Relaxed point defects in Y3Ni6Si5 (Immm)

Each is one defect in a periodic cell, named by the atoms that it adds and removes. Nearby atoms may have rearranged, and its site needn't be the most stable one. Unless it was free, the lattice is the bulk crystal's, which may come from another functional.

One Ni vacancy (Ni23Si20Y12), relaxed in r2SCAN:
55
Lattice="-4.0707 -8.3273 0 -6.1061 4.1637 6.0035 -12.2121 8.3273 0" pbc="T T T"
Y -4.075 -8.195 0.049
Ni -10.174 -2.694 0.048
Ni -2.056 -2.632 0.007
Y -12.218 -0.002 0.021
Y -8.108 0.002 0.016
Ni -10.138 5.712 0.003
Ni -12.223 6.003 1.543
Ni -8.125 -2.356 1.629
Ni -4.091 -2.406 1.583
Ni -12.208 -2.344 1.621
Ni -12.184 2.332 1.581
Ni -8.143 2.333 1.606
Ni -4.097 2.332 1.56
Si -10.163 -1.258 1.915
Si -6.096 -1.281 1.915
Si -14.261 -1.241 1.909
Si -14.197 1.217 1.898
Si -10.164 1.241 1.901
Si -2.096 1.205 1.881
Si -6.109 1.252 1.896
Si -14.269 7.059 1.92
Y -6.054 -4.248 2.38
Y -14.298 4.093 2.363
Y -6.109 4.148 2.418
Y -10.179 4.17 2.38
Y -12.204 -0.008 3.618
Y -8.121 0.007 3.626
Y -16.299 0.057 3.594
Y -16.303 8.331 3.623
Si -8.122 -2.918 4.087
Si -20.363 2.93 4.122
Si -12.221 2.92 4.085
Si -8.137 2.934 4.133
Si -16.268 5.383 4.099
Si -12.24 5.429 4.061
Si -8.149 5.422 4.111
Si -16.277 2.963 4.32
Ni -10.167 -1.82 4.4
Ni -14.27 1.84 4.352
Ni -18.302 1.852 4.358
Ni -10.179 1.852 4.373
Ni -18.289 6.469 4.38
Ni -14.255 6.5 4.382
Ni -10.211 6.502 4.375
Ni -6.105 1.871 4.49
Si -10.178 0.029 5.921
Ni -12.247 -1.526 5.998
Si -14.255 0.007 5.994
Ni -12.241 1.522 5.987
Y -10.204 4.152 5.998
Ni -20.32 6.783 5.999
Ni -16.27 6.799 6
Ni -12.229 6.82 5.985
Si -18.317 8.308 5.994
Si -14.248 8.325 5.997
